Relaxed structures: CaZrTeO6

In CaZrTeO6, every Te atom was replaced by S, Se or W. Each began in the structure of CaZrTeO6, and the atoms and the lattice relaxed within its symmetry.

CaZrTeO6 (P312), relaxed in r2SCAN (VASP):
{"group": "P312", "cell": {"a": 5.375, "c": 4.938}, "sites": [["Ca", "1a", 0, 0, 0], ["O", "6l", 0.3797, 0.0244, 0.717], ["Te", "1f", "2/3", "1/3", 0.5], ["Zr", "1d", "1/3", "2/3", 0.5]]}

CaZrTeO6 (P312), relaxed in PBEsol (VASP):
{"group": "P312", "cell": {"a": 5.371, "c": 4.925}, "sites": [["Ca", "1a", 0, 0, 0], ["O", "6l", 0.3774, 0.0218, 0.7191], ["Te", "1f", "2/3", "1/3", 0.5], ["Zr", "1d", "1/3", "2/3", 0.5]]}

CaZrTeO6 (P312), relaxed in BEEF-vdW (VASP):
{"group": "P312", "cell": {"a": 5.43, "c": 5.045}, "sites": [["Ca", "1a", 0, 0, 0], ["O", "6l", 0.379, 0.0219, 0.7158], ["Te", "1f", "2/3", "1/3", 0.5], ["Zr", "1d", "1/3", "2/3", 0.5]]}

CaZrSO6 (P312), relaxed in PBEsol (VASP):
{"group": "P312", "cell": {"a": 5.078, "c": 4.83}, "sites": [["Ca", "1a", 0, 0, 0], ["O", "6l", 0.401, 0.0577, 0.7009], ["S", "1f", "2/3", "1/3", 0.5], ["Zr", "1d", "1/3", "2/3", 0.5]]}

CaZrSO6 (P312), relaxed in BEEF-vdW (VASP):
{"group": "P312", "cell": {"a": 5.13, "c": 4.943}, "sites": [["Ca", "1a", 0, 0, 0], ["O", "6l", 0.4019, 0.0572, 0.6985], ["S", "1f", "2/3", "1/3", 0.5], ["Zr", "1d", "1/3", "2/3", 0.5]]}

CaZrSO6 (P312), relaxed in HSE06 (VASP):
{"group": "P312", "cell": {"a": 5.064, "c": 4.879}, "sites": [["Ca", "1a", 0, 0, 0], ["O", "6l", 0.4035, 0.0597, 0.6968], ["S", "1f", "2/3", "1/3", 0.5], ["Zr", "1d", "1/3", "2/3", 0.5]]}

CaZrSeO6 (P312), relaxed in PBEsol (VASP):
{"group": "P312", "cell": {"a": 5.214, "c": 4.912}, "sites": [["Ca", "1a", 0, 0, 0], ["O", "6l", 0.3888, 0.0387, 0.7113], ["Se", "1f", "2/3", "1/3", 0.5], ["Zr", "1d", "1/3", "2/3", 0.5]]}

CaZrSeO6 (P312), relaxed in BEEF-vdW (VASP):
{"group": "P312", "cell": {"a": 5.277, "c": 5.033}, "sites": [["Ca", "1a", 0, 0, 0], ["O", "6l", 0.3894, 0.0376, 0.7088], ["Se", "1f", "2/3", "1/3", 0.5], ["Zr", "1d", "1/3", "2/3", 0.5]]}

CaZrWO6 (P312), relaxed in PBEsol (VASP) (doubtful: two programs disagree under PBEsol):
{"group": "P312", "cell": {"a": 5.324, "c": 4.906}, "sites": [["Ca", "1a", 0, 0, 0], ["O", "6l", 0.3765, 0.022, 0.7186], ["W", "1f", "2/3", "1/3", 0.5], ["Zr", "1d", "1/3", "2/3", 0.5]]}

CaZrWO6 (P312), relaxed in BEEF-vdW (VASP):
{"group": "P312", "cell": {"a": 5.385, "c": 5.031}, "sites": [["Ca", "1a", 0, 0, 0], ["O", "6l", 0.3783, 0.0223, 0.7151], ["W", "1f", "2/3", "1/3", 0.5], ["Zr", "1d", "1/3", "2/3", 0.5]]}

CaZrWO6 (P312), relaxed in HSE06 (VASP):
{"group": "P312", "cell": {"a": 5.33, "c": 4.969}, "sites": [["Ca", "1a", 0, 0, 0], ["O", "6l", 0.3794, 0.0231, 0.7146], ["W", "1f", "2/3", "1/3", 0.5], ["Zr", "1d", "1/3", "2/3", 0.5]]}

CaZrSeO6 (P312), held on the lattice of CaZrTeO6, relaxed in r2SCAN (VASP):
{"group": "P312", "cell": {"a": 5.375, "c": 4.938}, "sites": [["Ca", "1a", 0, 0, 0], ["O", "6l", 0.3946, 0.0405, 0.7066], ["Se", "1f", "2/3", "1/3", 0.5], ["Zr", "1d", "1/3", "2/3", 0.5]]}

CaZrSeO6 (P312), held on the lattice of CaZrTeO6, relaxed in PBEsol (VASP):
{"group": "P312", "cell": {"a": 5.371, "c": 4.925}, "sites": [["Ca", "1a", 0, 0, 0], ["O", "6l", 0.393, 0.0384, 0.708], ["Se", "1f", "2/3", "1/3", 0.5], ["Zr", "1d", "1/3", "2/3", 0.5]]}

CaZrSeO6 (P312), held on the lattice of CaZrTeO6, relaxed in BEEF-vdW (VASP):
{"group": "P312", "cell": {"a": 5.43, "c": 5.045}, "sites": [["Ca", "1a", 0, 0, 0], ["O", "6l", 0.3932, 0.0371, 0.7061], ["Se", "1f", "2/3", "1/3", 0.5], ["Zr", "1d", "1/3", "2/3", 0.5]]}

CaZrSeO6 (P312), held on the lattice of CaZrTeO6, relaxed in HSE06 (VASP):
{"group": "P312", "cell": {"a": 5.358, "c": 4.977}, "sites": [["Ca", "1a", 0, 0, 0], ["O", "6l", 0.3966, 0.0416, 0.7032], ["Se", "1f", "2/3", "1/3", 0.5], ["Zr", "1d", "1/3", "2/3", 0.5]]}
